Relaxed structures from a DFT study of the hcp Ru(0001) / 15.9 O atoms per nm² / fcc Rh(111) junction

They can include metastable forms and reference structures, such as a clean host or a free molecule. Learned potentials proposed many of the starting structures, and made any amorphous part.

The stack (O9Rh45Ru45), relaxed in r2SCAN under constraints:
99
Lattice="8.0879 0 0 -4.0439 7.0043 0 0 0 34" pbc="T T F"
Ru 0 1.557 6.5
Ru 2.696 1.557 6.5
Ru 5.392 1.557 6.5
Ru -1.348 3.891 6.5
Ru 1.348 3.891 6.5
Ru 4.044 3.891 6.5
Ru -2.696 6.226 6.5
Ru 0 6.226 6.5
Ru 2.696 6.226 6.5
Ru 0 0 8.635
Ru 2.696 0 8.635
Ru 5.392 0 8.635
Ru -1.348 2.335 8.635
Ru 1.348 2.335 8.635
Ru 4.044 2.335 8.635
Ru -2.696 4.67 8.635
Ru 0 4.67 8.635
Ru 2.696 4.67 8.635
Ru 0 1.556 10.749
Ru 2.696 1.556 10.749
Ru 5.392 1.556 10.749
Ru -1.348 3.891 10.749
Ru 1.348 3.891 10.749
Ru 4.044 3.891 10.749
Ru -2.696 6.226 10.749
Ru 0 6.226 10.749
Ru 2.696 6.226 10.749
Ru -1.348 2.334 12.89
Ru 1.348 2.334 12.89
Ru 4.044 2.334 12.89
Ru -2.696 4.669 12.89
Ru 0 4.669 12.89
Ru 2.696 4.669 12.89
Ru -4.044 7.003 12.89
Ru -1.348 7.003 12.89
Ru 1.348 7.003 12.89
Ru 0 1.552 15.081
Ru 2.696 1.552 15.081
Ru 5.392 1.552 15.081
Ru -1.348 3.887 15.081
Ru 1.348 3.887 15.081
Ru 4.044 3.887 15.081
Ru -2.696 6.222 15.081
Ru 0 6.222 15.081
Ru 2.696 6.222 15.081
O 1.348 0.775 16.416
O 4.044 0.775 16.416
O 6.74 0.775 16.416
O 0 3.11 16.416
O 2.696 3.11 16.416
O 5.392 3.11 16.416
O -1.348 5.445 16.416
O 1.348 5.445 16.416
O 4.044 5.445 16.416
Rh 1.348 0.773 18.445
Rh 4.044 0.773 18.445
Rh 6.74 0.773 18.445
Rh 0 3.107 18.445
Rh 2.696 3.107 18.445
Rh 5.392 3.107 18.445
Rh -1.348 5.442 18.445
Rh 1.348 5.442 18.445
Rh 4.044 5.442 18.445
Rh 0 1.551 20.614
Rh 2.696 1.551 20.614
Rh 5.392 1.551 20.614
Rh -1.348 3.886 20.614
Rh 1.348 3.886 20.614
Rh 4.044 3.886 20.614
Rh -2.696 6.221 20.614
Rh 0 6.221 20.614
Rh 2.696 6.221 20.614
Rh 1.348 2.328 22.814
Rh 4.044 2.328 22.814
Rh 6.74 2.328 22.814
Rh 0 4.663 22.814
Rh 2.696 4.663 22.814
Rh 5.392 4.663 22.814
Rh -1.348 6.997 22.814
Rh 1.348 6.997 22.814
Rh 4.044 6.997 22.814
Rh 1.348 0.769 24.985
Rh 4.044 0.769 24.985
Rh 6.74 0.769 24.985
Rh 0 3.104 24.985
Rh 2.696 3.104 24.985
Rh 5.392 3.104 24.985
Rh -1.348 5.439 24.985
Rh 1.348 5.439 24.985
Rh 4.044 5.439 24.985
Rh 0 1.547 27.176
Rh 2.696 1.547 27.176
Rh 5.392 1.547 27.176
Rh -1.348 3.882 27.176
Rh 1.348 3.882 27.176
Rh 4.044 3.882 27.176
Rh -2.696 6.217 27.176
Rh 0 6.217 27.176
Rh 2.696 6.217 27.176

The stack (O9Rh45Ru45), relaxed in r2SCAN under constraints:
99
Lattice="8.0879 0 0 -4.0439 7.0043 0 0 0 34" pbc="T T F"
Ru 0 1.557 6.5
Ru 2.696 1.557 6.5
Ru 5.392 1.557 6.5
Ru -1.348 3.891 6.5
Ru 1.348 3.891 6.5
Ru 4.044 3.891 6.5
Ru -2.696 6.226 6.5
Ru 0 6.226 6.5
Ru 2.696 6.226 6.5
Ru 0 0 8.635
Ru 2.696 0 8.635
Ru 5.392 0 8.635
Ru -1.348 2.335 8.635
Ru 1.348 2.335 8.635
Ru 4.044 2.335 8.635
Ru -2.696 4.67 8.635
Ru 0 4.67 8.635
Ru 2.696 4.67 8.635
Ru 0 1.556 10.749
Ru 2.696 1.556 10.749
Ru 5.392 1.556 10.749
Ru -1.348 3.891 10.749
Ru 1.348 3.891 10.749
Ru 4.044 3.891 10.749
Ru -2.696 6.226 10.749
Ru 0 6.226 10.749
Ru 2.696 6.226 10.749
Ru -1.348 2.334 12.889
Ru 1.348 2.334 12.889
Ru 4.044 2.334 12.889
Ru -2.696 4.669 12.889
Ru 0 4.669 12.889
Ru 2.696 4.669 12.889
Ru -4.044 7.003 12.889
Ru -1.348 7.003 12.889
Ru 1.348 7.003 12.889
Ru 0 1.554 15.08
Ru 2.696 1.554 15.08
Ru 5.392 1.553 15.08
Ru -1.348 3.888 15.08
Ru 1.348 3.888 15.08
Ru 4.044 3.888 15.08
Ru -2.696 6.223 15.08
Ru 0 6.223 15.08
Ru 2.696 6.223 15.08
O 1.348 0.776 16.421
O 4.044 0.776 16.421
O 6.74 0.776 16.421
O 0 3.11 16.421
O 2.696 3.11 16.421
O 5.392 3.11 16.421
O -1.348 5.445 16.421
O 1.348 5.445 16.421
O 4.044 5.445 16.421
Rh 1.348 0.771 18.433
Rh 4.044 0.771 18.433
Rh 6.74 0.771 18.433
Rh 0 3.106 18.433
Rh 2.696 3.106 18.433
Rh 5.392 3.106 18.433
Rh -1.348 5.441 18.433
Rh 1.348 5.441 18.433
Rh 4.044 5.441 18.433
Rh 0 1.552 20.617
Rh 2.696 1.552 20.617
Rh 5.392 1.552 20.617
Rh -1.348 3.886 20.617
Rh 1.348 3.886 20.617
Rh 4.044 3.886 20.617
Rh -2.696 6.221 20.617
Rh 0 6.221 20.617
Rh 2.696 6.221 20.617
Rh 1.348 0.77 22.826
Rh 4.044 0.77 22.826
Rh 6.74 0.77 22.826
Rh 0 3.104 22.826
Rh 2.696 3.104 22.826
Rh 5.392 3.104 22.826
Rh -1.348 5.439 22.826
Rh 1.348 5.439 22.826
Rh 4.044 5.439 22.826
Rh 1.348 2.33 24.983
Rh 4.044 2.33 24.983
Rh 6.74 2.33 24.983
Rh 0 4.664 24.983
Rh 2.696 4.664 24.983
Rh 5.392 4.664 24.983
Rh -1.348 6.999 24.983
Rh 1.348 6.999 24.983
Rh 4.044 6.999 24.983
Rh 0 1.551 27.174
Rh 2.696 1.551 27.174
Rh 5.392 1.551 27.174
Rh -1.348 3.886 27.174
Rh 1.348 3.886 27.174
Rh 4.044 3.886 27.174
Rh -2.696 6.221 27.174
Rh 0 6.221 27.174
Rh 2.696 6.221 27.174

The stack (O9Rh45Ru45), relaxed in r2SCAN under constraints:
99
Lattice="8.0879 0 0 -4.0439 7.0043 0 0 0 34" pbc="T T F"
Ru 0 1.557 6.5
Ru 2.696 1.557 6.5
Ru 5.392 1.557 6.5
Ru -1.348 3.891 6.5
Ru 1.348 3.891 6.5
Ru 4.044 3.891 6.5
Ru -2.696 6.226 6.5
Ru 0 6.226 6.5
Ru 2.696 6.226 6.5
Ru 0 0 8.635
Ru 2.696 0 8.635
Ru 5.392 0 8.635
Ru -1.348 2.335 8.635
Ru 1.348 2.335 8.635
Ru 4.044 2.335 8.635
Ru -2.696 4.67 8.635
Ru 0 4.67 8.635
Ru 2.696 4.67 8.635
Ru 0 1.556 10.75
Ru 2.696 1.556 10.75
Ru 5.392 1.556 10.75
Ru -1.348 3.891 10.75
Ru 1.348 3.891 10.75
Ru 4.044 3.891 10.75
Ru -2.696 6.226 10.75
Ru 0 6.226 10.75
Ru 2.696 6.226 10.75
Ru -1.348 2.334 12.892
Ru 1.348 2.334 12.892
Ru 4.044 2.334 12.892
Ru -2.696 4.669 12.892
Ru 0 4.669 12.892
Ru 2.696 4.669 12.892
Ru -4.044 7.003 12.892
Ru -1.348 7.003 12.892
Ru 1.348 7.003 12.892
Ru 0 1.553 15.08
Ru 2.696 1.553 15.08
Ru 5.392 1.553 15.08
Ru -1.348 3.888 15.08
Ru 1.348 3.888 15.08
Ru 4.044 3.888 15.08
Ru -2.696 6.222 15.08
Ru 0 6.222 15.08
Ru 2.696 6.222 15.08
O 1.348 0.776 16.42
O 4.044 0.776 16.42
O 6.74 0.776 16.42
O 0 3.11 16.42
O 2.696 3.11 16.42
O 5.392 3.11 16.42
O -1.348 5.445 16.42
O 1.348 5.445 16.42
O 4.044 5.445 16.42
Rh 1.348 0.78 18.436
Rh 4.044 0.78 18.436
Rh 6.74 0.78 18.436
Rh 0 3.115 18.436
Rh 2.696 3.115 18.436
Rh 5.392 3.115 18.436
Rh -1.348 5.45 18.436
Rh 1.348 5.45 18.436
Rh 4.044 5.45 18.436
Rh 0 -0.001 20.626
Rh 2.696 -0.001 20.626
Rh 5.392 -0.001 20.626
Rh -1.348 2.334 20.626
Rh 1.348 2.334 20.626
Rh 4.044 2.334 20.626
Rh -2.696 4.669 20.626
Rh 0 4.669 20.626
Rh 2.696 4.669 20.626
Rh 1.348 0.782 22.836
Rh 4.044 0.782 22.836
Rh 6.74 0.782 22.836
Rh 0 3.117 22.836
Rh 2.696 3.117 22.836
Rh 5.392 3.117 22.836
Rh -1.348 5.452 22.836
Rh 1.348 5.452 22.836
Rh 4.044 5.452 22.836
Rh 0 1.556 24.991
Rh 2.696 1.556 24.991
Rh 5.392 1.556 24.991
Rh -1.348 3.891 24.991
Rh 1.348 3.891 24.991
Rh 4.044 3.891 24.991
Rh -2.696 6.226 24.991
Rh 0 6.226 24.991
Rh 2.696 6.226 24.991
Rh 0 0 27.182
Rh 2.696 0 27.182
Rh 5.392 0 27.182
Rh -1.348 2.335 27.182
Rh 1.348 2.335 27.182
Rh 4.044 2.335 27.182
Rh -2.696 4.669 27.182
Rh 0 4.669 27.182
Rh 2.696 4.669 27.182

The stack (O9Rh45Ru44), relaxed in r2SCAN under constraints:
98
Lattice="8.0879 0 0 -4.0439 7.0043 0 0 0 34" pbc="T T F"
Ru 0 1.557 6.5
Ru 2.696 1.557 6.5
Ru 5.392 1.557 6.5
Ru -1.348 3.891 6.5
Ru 1.348 3.891 6.5
Ru 4.044 3.891 6.5
Ru -2.696 6.226 6.5
Ru 0 6.226 6.5
Ru 2.696 6.226 6.5
Ru 0 0 8.635
Ru 2.696 0 8.635
Ru 5.392 0 8.635
Ru -1.348 2.335 8.635
Ru 1.348 2.335 8.635
Ru 4.044 2.335 8.635
Ru -2.696 4.67 8.635
Ru 0 4.67 8.635
Ru 2.696 4.67 8.635
Ru -1.348 3.891 10.74
Ru 0.002 1.56 10.751
Ru 2.696 1.556 10.768
Ru 5.39 1.56 10.751
Ru 1.346 3.888 10.751
Ru 4.046 3.888 10.751
Ru -2.692 6.226 10.75
Ru -0.004 6.226 10.75
Ru 2.696 6.226 10.752
Ru 0.01 0.005 12.895
Ru 2.696 0.031 12.899
Ru 5.382 0.005 12.895
Ru -1.348 2.344 12.913
Ru 1.375 2.319 12.9
Ru 4.017 2.319 12.9
Ru -2.687 4.665 12.914
Ru -0.009 4.665 12.914
Ru 2.696 4.658 12.895
Ru 2.696 6.226 15.022
Ru 0.034 1.55 15.052
Ru 5.358 1.55 15.052
Ru -1.348 3.891 15.058
Ru 1.371 3.864 15.052
Ru 4.021 3.864 15.052
Ru -2.685 6.258 15.052
Ru -0.011 6.258 15.052
O 0.008 0.004 16.331
O 2.696 0.005 16.275
O 5.384 0.004 16.331
O -1.348 2.337 16.347
O 1.353 2.331 16.276
O 4.039 2.331 16.276
O -2.694 4.668 16.346
O -0.002 4.668 16.346
O 2.696 4.66 16.33
Rh 2.696 0.008 18.308
Rh 1.353 2.333 18.309
Rh 4.039 2.333 18.309
Rh 0.001 0.002 18.379
Rh 5.391 0.002 18.379
Rh -1.348 2.34 18.375
Rh -2.692 4.669 18.374
Rh -0.004 4.669 18.374
Rh 2.696 4.669 18.379
Rh 0.005 1.56 20.534
Rh 2.696 1.557 20.476
Rh 5.387 1.56 20.534
Rh -1.348 3.892 20.542
Rh 1.348 3.886 20.534
Rh 4.044 3.886 20.534
Rh -2.691 6.23 20.534
Rh -0.005 6.23 20.534
Rh 2.696 6.227 20.539
Rh 1.35 0.783 22.727
Rh 4.042 0.783 22.727
Rh 6.74 0.784 22.725
Rh 0.002 3.115 22.728
Rh 2.696 3.114 22.728
Rh 5.39 3.115 22.728
Rh 1.346 5.45 22.724
Rh 4.046 5.45 22.724
Rh -1.348 5.454 22.728
Rh 0 0.005 24.898
Rh 2.696 0.005 24.898
Rh 5.392 0.005 24.898
Rh -1.348 2.34 24.898
Rh 1.348 2.34 24.898
Rh 4.044 2.34 24.898
Rh -2.696 4.675 24.898
Rh 0 4.675 24.898
Rh 2.696 4.675 24.898
Rh 0 1.562 27.089
Rh 2.696 1.562 27.089
Rh 5.392 1.562 27.089
Rh -1.348 3.896 27.089
Rh 1.348 3.896 27.089
Rh 4.044 3.896 27.089
Rh -2.696 6.231 27.089
Rh 0 6.231 27.089
Rh 2.696 6.231 27.089

The stack (O9Rh45Ru45), relaxed in r2SCAN under constraints:
99
Lattice="8.0879 0 0 -4.0439 7.0043 0 0 0 34" pbc="T T F"
Ru 0 1.557 6.5
Ru 2.696 1.557 6.5
Ru 5.392 1.557 6.5
Ru -1.348 3.891 6.5
Ru 1.348 3.891 6.5
Ru 4.044 3.891 6.5
Ru -2.696 6.226 6.5
Ru 0 6.226 6.5
Ru 2.696 6.226 6.5
Ru 0 0 8.635
Ru 2.696 0 8.635
Ru 5.392 0 8.635
Ru -1.348 2.335 8.635
Ru 1.348 2.335 8.635
Ru 4.044 2.335 8.635
Ru -2.696 4.67 8.635
Ru 0 4.67 8.635
Ru 2.696 4.67 8.635
Ru 0 1.557 10.758
Ru 2.696 1.557 10.758
Ru 5.392 1.557 10.758
Ru -1.348 3.892 10.758
Ru 1.348 3.892 10.758
Ru 4.044 3.892 10.758
Ru -2.696 6.226 10.758
Ru 0 6.226 10.758
Ru 2.696 6.226 10.758
Ru 0 0 12.905
Ru 2.696 0 12.905
Ru 5.392 0 12.905
Ru -1.348 2.335 12.905
Ru 1.348 2.335 12.905
Ru 4.044 2.335 12.905
Ru -2.696 4.67 12.905
Ru 0 4.67 12.905
Ru 2.696 4.67 12.905
Ru 0 1.556 15.073
Ru 2.696 1.556 15.073
Ru 5.392 1.556 15.073
Ru -1.348 3.89 15.073
Ru 1.348 3.89 15.073
Ru 4.044 3.89 15.073
Ru -2.696 6.225 15.073
Ru 0 6.225 15.073
Ru 2.696 6.225 15.073
O -1.348 2.334 16.389
O 1.348 2.334 16.389
O 4.044 2.334 16.389
O -2.696 4.669 16.389
O 0 4.669 16.389
O 2.696 4.669 16.389
O -4.044 7.004 16.389
O -1.348 7.004 16.389
O 1.348 7.004 16.389
Rh 0 0.001 18.44
Rh 2.696 0.001 18.44
Rh 5.392 0.001 18.44
Rh -1.348 2.336 18.44
Rh 1.348 2.336 18.44
Rh 4.044 2.336 18.44
Rh -2.696 4.67 18.44
Rh 0 4.67 18.44
Rh 2.696 4.67 18.44
Rh 0 1.557 20.618
Rh 2.696 1.557 20.618
Rh 5.392 1.557 20.618
Rh -1.348 3.892 20.618
Rh 1.348 3.892 20.618
Rh 4.044 3.892 20.618
Rh -2.696 6.226 20.618
Rh 0 6.226 20.618
Rh 2.696 6.226 20.618
Rh 1.348 0.782 22.814
Rh 4.044 0.782 22.814
Rh 6.74 0.782 22.814
Rh 0 3.117 22.814
Rh 2.696 3.117 22.814
Rh 5.392 3.117 22.814
Rh -1.348 5.452 22.814
Rh 1.348 5.452 22.814
Rh 4.044 5.452 22.814
Rh 0 0.006 24.988
Rh 2.696 0.006 24.988
Rh 5.392 0.006 24.988
Rh -1.348 2.341 24.988
Rh 1.348 2.341 24.988
Rh 4.044 2.341 24.988
Rh -2.696 4.676 24.988
Rh 0 4.676 24.988
Rh 2.696 4.676 24.988
Rh 0 1.563 27.178
Rh 2.696 1.563 27.178
Rh 5.392 1.563 27.178
Rh -1.348 3.897 27.178
Rh 1.348 3.897 27.178
Rh 4.044 3.897 27.178
Rh -2.696 6.232 27.178
Rh 0 6.232 27.178
Rh 2.696 6.232 27.178

The stack (O9Rh45Ru45), relaxed in r2SCAN under constraints:
99
Lattice="8.0879 0 0 -4.0439 7.0043 0 0 0 34" pbc="T T F"
Ru 0 1.557 6.5
Ru 2.696 1.557 6.5
Ru 5.392 1.557 6.5
Ru -1.348 3.891 6.5
Ru 1.348 3.891 6.5
Ru 4.044 3.891 6.5
Ru -2.696 6.226 6.5
Ru 0 6.226 6.5
Ru 2.696 6.226 6.5
Ru 0 0 8.635
Ru 2.696 0 8.635
Ru 5.392 0 8.635
Ru -1.348 2.335 8.635
Ru 1.348 2.335 8.635
Ru 4.044 2.335 8.635
Ru -2.696 4.67 8.635
Ru 0 4.67 8.635
Ru 2.696 4.67 8.635
Ru 0 1.557 10.757
Ru 2.696 1.557 10.757
Ru 5.392 1.557 10.757
Ru -1.348 3.892 10.757
Ru 1.348 3.892 10.757
Ru 4.044 3.892 10.757
Ru -2.696 6.227 10.757
Ru 0 6.227 10.757
Ru 2.696 6.227 10.757
Ru 0 0 12.905
Ru 2.696 0 12.905
Ru 5.392 0 12.905
Ru -1.348 2.335 12.905
Ru 1.348 2.335 12.905
Ru 4.044 2.335 12.905
Ru -2.696 4.67 12.905
Ru 0 4.67 12.905
Ru 2.696 4.67 12.905
Ru 0 1.557 15.069
Ru 2.696 1.556 15.069
Ru 5.392 1.556 15.069
Ru -1.348 3.891 15.069
Ru 1.348 3.891 15.069
Ru 4.044 3.891 15.069
Ru -2.696 6.226 15.069
Ru 0 6.226 15.069
Ru 2.696 6.226 15.069
O 0 0 16.395
O 2.696 0 16.395
O 5.392 0 16.395
O -1.348 2.335 16.395
O 1.348 2.335 16.395
O 4.044 2.335 16.395
O -2.696 4.67 16.395
O 0 4.67 16.395
O 2.696 4.67 16.395
Rh 0 0.004 18.425
Rh 2.696 0.004 18.425
Rh 5.392 0.004 18.425
Rh -1.348 2.339 18.425
Rh 1.348 2.339 18.425
Rh 4.044 2.339 18.425
Rh -2.696 4.673 18.425
Rh 0 4.673 18.425
Rh 2.696 4.673 18.425
Rh 0 1.556 20.618
Rh 2.696 1.556 20.618
Rh 5.392 1.556 20.618
Rh -1.348 3.891 20.618
Rh 1.348 3.891 20.618
Rh 4.044 3.891 20.618
Rh -2.696 6.226 20.618
Rh 0 6.226 20.618
Rh 2.696 6.226 20.618
Rh 0 0.002 22.822
Rh 2.696 0.002 22.822
Rh 5.392 0.002 22.822
Rh -1.348 2.337 22.822
Rh 1.348 2.337 22.822
Rh 4.044 2.337 22.822
Rh -2.696 4.672 22.822
Rh 0 4.672 22.822
Rh 2.696 4.672 22.822
Rh 1.348 0.777 24.983
Rh 4.044 0.777 24.983
Rh 6.74 0.777 24.983
Rh 0 3.112 24.983
Rh 2.696 3.112 24.983
Rh 5.392 3.112 24.983
Rh -1.348 5.447 24.983
Rh 1.348 5.447 24.983
Rh 4.044 5.447 24.983
Rh 0 1.555 27.174
Rh 2.696 1.555 27.174
Rh 5.392 1.555 27.174
Rh -1.348 3.89 27.174
Rh 1.348 3.89 27.174
Rh 4.044 3.89 27.174
Rh -2.696 6.225 27.174
Rh 0 6.225 27.174
Rh 2.696 6.225 27.174

The stack (O9Rh45Ru44), relaxed in r2SCAN under constraints:
98
Lattice="8.0879 0 0 -4.0439 7.0043 0 0 0 34" pbc="T T F"
Ru 0 1.557 6.5
Ru 2.696 1.557 6.5
Ru 5.392 1.557 6.5
Ru -1.348 3.891 6.5
Ru 1.348 3.891 6.5
Ru 4.044 3.891 6.5
Ru -2.696 6.226 6.5
Ru 0 6.226 6.5
Ru 2.696 6.226 6.5
Ru 0 0 8.635
Ru 2.696 0 8.635
Ru 5.392 0 8.635
Ru -1.348 2.335 8.635
Ru 1.348 2.335 8.635
Ru 4.044 2.335 8.635
Ru -2.696 4.67 8.635
Ru 0 4.67 8.635
Ru 2.696 4.67 8.635
Ru 2.688 1.557 10.75
Ru 5.4 1.557 10.75
Ru -1.346 3.882 10.749
Ru 1.346 3.882 10.749
Ru 4.044 3.891 10.735
Ru -2.702 6.231 10.749
Ru 2.702 6.231 10.749
Ru 0 1.556 10.754
Ru 0 6.225 10.751
Ru 0 0.021 12.909
Ru 2.691 0.001 12.874
Ru 5.396 0.001 12.874
Ru -1.33 2.325 12.908
Ru 1.33 2.325 12.908
Ru 4.044 2.335 12.866
Ru 0 4.665 12.873
Ru 2.698 4.668 12.868
Ru 5.39 4.668 12.868
Ru 4.044 3.887 15.007
Ru 2.692 1.581 15.07
Ru 5.395 1.581 15.07
Ru -1.372 3.873 15.071
Ru 1.371 3.873 15.071
Ru -2.72 6.214 15.07
Ru 0 6.223 15.1
Ru 2.72 6.214 15.07
O 1.353 0.773 16.274
O 6.734 0.773 16.274
O 0 3.117 16.272
O 4.044 0.765 16.41
O 2.7 3.113 16.393
O 5.388 3.113 16.393
O 4.044 5.441 16.391
O -1.338 5.452 16.41
O 1.338 5.452 16.411
Rh 1.337 0.781 18.301
Rh 6.751 0.781 18.301
Rh 0 3.096 18.3
Rh 4.044 0.769 18.403
Rh 2.693 3.108 18.398
Rh 5.394 3.108 18.398
Rh -1.343 5.447 18.403
Rh 1.343 5.447 18.403
Rh 4.044 5.447 18.397
Rh 2.688 1.549 20.541
Rh 5.4 1.549 20.541
Rh 0 1.553 20.49
Rh -1.34 3.883 20.541
Rh 1.34 3.883 20.541
Rh 4.044 3.888 20.544
Rh -2.696 6.232 20.541
Rh 2.696 6.232 20.541
Rh 0 6.222 20.562
Rh 1.345 2.328 22.741
Rh 4.044 2.327 22.737
Rh 6.743 2.328 22.741
Rh -2.693 4.666 22.736
Rh 0 4.662 22.744
Rh 2.693 4.666 22.736
Rh -4.044 7.003 22.741
Rh -1.351 7.001 22.745
Rh 1.351 7.001 22.745
Rh 1.348 0.771 24.91
Rh 4.044 0.771 24.91
Rh 6.74 0.771 24.91
Rh 0 3.106 24.91
Rh 2.696 3.106 24.91
Rh 5.392 3.106 24.91
Rh -1.348 5.441 24.91
Rh 1.348 5.441 24.91
Rh 4.044 5.441 24.91
Rh 0 1.549 27.101
Rh 2.696 1.549 27.101
Rh 5.392 1.549 27.101
Rh -1.348 3.884 27.101
Rh 1.348 3.884 27.101
Rh 4.044 3.884 27.101
Rh -2.696 6.219 27.101
Rh 0 6.219 27.101
Rh 2.696 6.219 27.101

The stack (O9Rh45Ru44), relaxed in r2SCAN under constraints:
98
Lattice="8.0879 0 0 -4.0439 7.0043 0 0 0 34" pbc="T T F"
Ru 0 1.557 6.5
Ru 2.696 1.557 6.5
Ru 5.392 1.557 6.5
Ru -1.348 3.891 6.5
Ru 1.348 3.891 6.5
Ru 4.044 3.891 6.5
Ru -2.696 6.226 6.5
Ru 0 6.226 6.5
Ru 2.696 6.226 6.5
Ru 0 0 8.635
Ru 2.696 0 8.635
Ru 5.392 0 8.635
Ru -1.348 2.335 8.635
Ru 1.348 2.335 8.635
Ru 4.044 2.335 8.635
Ru -2.696 4.67 8.635
Ru 0 4.67 8.635
Ru 2.696 4.67 8.635
Ru -0.002 1.548 10.749
Ru 5.394 1.548 10.749
Ru 2.696 1.556 10.735
Ru 1.354 3.897 10.749
Ru 4.038 3.897 10.749
Ru -2.704 6.227 10.75
Ru 0.008 6.227 10.75
Ru -1.348 3.89 10.751
Ru 2.696 6.226 10.756
Ru 2.696 0 12.865
Ru 1.349 2.333 12.867
Ru 4.042 2.333 12.867
Ru 6.74 2.329 12.874
Ru 0.005 4.671 12.874
Ru 2.696 4.69 12.909
Ru 5.387 4.671 12.874
Ru 1.366 6.994 12.908
Ru 4.026 6.994 12.908
Ru 2.696 1.553 15.009
Ru 0.024 1.541 15.068
Ru 5.368 1.541 15.068
Ru -1.348 3.888 15.1
Ru 1.372 3.878 15.067
Ru 4.02 3.878 15.067
Ru -2.697 6.251 15.067
Ru 0.001 6.251 15.067
O 6.74 0.782 16.271
O 1.343 5.443 16.272
O 4.049 5.443 16.272
O 1.352 0.778 16.397
O 4.04 0.778 16.397
O -0.01 3.117 16.418
O 2.696 3.107 16.396
O 5.402 3.117 16.418
O -1.348 5.434 16.417
Rh 6.74 0.755 18.28
Rh 1.363 5.451 18.281
Rh 4.029 5.451 18.281
Rh 1.347 0.772 18.387
Rh 4.045 0.772 18.387
Rh -0.005 3.11 18.396
Rh 2.696 3.108 18.387
Rh 5.397 3.11 18.396
Rh -1.348 5.437 18.396
Rh -0.011 1.543 20.543
Rh 5.403 1.543 20.543
Rh 2.696 1.554 20.55
Rh 1.351 3.902 20.543
Rh 4.041 3.902 20.543
Rh -2.709 6.218 20.544
Rh 0.013 6.218 20.544
Rh 2.696 6.223 20.484
Rh -1.348 3.887 20.568
Rh 6.74 0.771 22.749
Rh 1.349 5.442 22.749
Rh 4.043 5.442 22.749
Rh 1.348 0.772 22.751
Rh 4.044 0.772 22.751
Rh 0.001 3.106 22.754
Rh 2.696 3.107 22.751
Rh 5.391 3.106 22.754
Rh -1.348 5.443 22.754
Rh 1.348 2.332 24.907
Rh 4.044 2.332 24.907
Rh 6.74 2.332 24.907
Rh 0 4.666 24.907
Rh 2.696 4.666 24.907
Rh 5.392 4.666 24.907
Rh -1.348 7.001 24.907
Rh 1.348 7.001 24.907
Rh 4.044 7.001 24.907
Rh 0 1.553 27.097
Rh 2.696 1.553 27.097
Rh 5.392 1.553 27.097
Rh -1.348 3.888 27.097
Rh 1.348 3.888 27.097
Rh 4.044 3.888 27.097
Rh -2.696 6.223 27.097
Rh 0 6.223 27.097
Rh 2.696 6.223 27.097

The stack (O9Rh44Ru45), relaxed in r2SCAN under constraints:
98
Lattice="8.0879 0 0 -4.0439 7.0043 0 0 0 34" pbc="T T F"
Ru 0 1.557 6.5
Ru 2.696 1.557 6.5
Ru 5.392 1.557 6.5
Ru -1.348 3.891 6.5
Ru 1.348 3.891 6.5
Ru 4.044 3.891 6.5
Ru -2.696 6.226 6.5
Ru 0 6.226 6.5
Ru 2.696 6.226 6.5
Ru 0 0 8.635
Ru 2.696 0 8.635
Ru 5.392 0 8.635
Ru -1.348 2.335 8.635
Ru 1.348 2.335 8.635
Ru 4.044 2.335 8.635
Ru -2.696 4.67 8.635
Ru 0 4.67 8.635
Ru 2.696 4.67 8.635
Ru 5.392 1.554 10.747
Ru -1.347 3.892 10.744
Ru 1.348 3.89 10.744
Ru 4.043 3.892 10.744
Ru 0.001 6.227 10.74
Ru 2.695 6.227 10.74
Ru 0.004 1.554 10.769
Ru 2.692 1.554 10.769
Ru -2.696 6.231 10.767
Ru 5.392 0.002 12.884
Ru 1.348 2.34 12.91
Ru 4.049 2.337 12.888
Ru 6.735 2.337 12.888
Ru -0.003 4.669 12.88
Ru 2.699 4.669 12.88
Ru 5.392 4.666 12.88
Ru -1.341 6.997 12.912
Ru 4.037 6.997 12.912
Ru 1.348 3.921 15.033
Ru 0.032 6.205 15.036
Ru 2.664 6.205 15.036
Ru -0.015 1.546 15.099
Ru 2.711 1.546 15.099
Ru 5.392 1.477 15.078
Ru -1.297 3.929 15.075
Ru 3.993 3.929 15.075
Ru -2.696 6.209 15.11
O 5.392 3.114 16.349
O 4.078 0.72 16.438
O 6.706 0.72 16.438
O 1.348 0.778 16.403
O 0.023 3.156 16.394
O 2.673 3.156 16.394
O -1.276 5.451 16.439
O 3.972 5.451 16.439
Rh 1.348 0.772 18.444
Rh 4.062 0.804 18.449
Rh 6.722 0.804 18.449
Rh -0.044 3.096 18.421
Rh 2.74 3.096 18.421
Rh 5.392 3.132 18.408
Rh -1.384 5.5 18.46
Rh 4.08 5.5 18.46
O 1.348 4.498 18.616
Rh -0.007 1.589 20.612
Rh 2.703 1.589 20.612
Rh 5.392 1.602 20.594
Rh -1.364 3.95 20.611
Rh 4.06 3.95 20.611
Rh 1.348 4.024 20.568
Rh -2.696 6.275 20.621
Rh -0.011 6.301 20.615
Rh 2.707 6.301 20.615
Rh 0.003 0.064 22.821
Rh 2.693 0.064 22.821
Rh 5.392 0.054 22.807
Rh -1.344 2.39 22.802
Rh 1.348 2.411 22.782
Rh 4.04 2.39 22.802
Rh -2.696 4.724 22.816
Rh 0.002 4.722 22.798
Rh 2.694 4.722 22.798
Rh 1.348 0.824 24.975
Rh 4.044 0.824 24.975
Rh 6.74 0.824 24.975
Rh 0 3.159 24.975
Rh 2.696 3.159 24.975
Rh 5.392 3.159 24.975
Rh -1.348 5.494 24.975
Rh 1.348 5.494 24.975
Rh 4.044 5.494 24.975
Rh 0 1.603 27.166
Rh 2.696 1.603 27.166
Rh 5.392 1.603 27.166
Rh -1.348 3.938 27.166
Rh 1.348 3.938 27.166
Rh 4.044 3.938 27.166
Rh -2.696 6.272 27.166
Rh 0 6.272 27.166
Rh 2.696 6.272 27.166
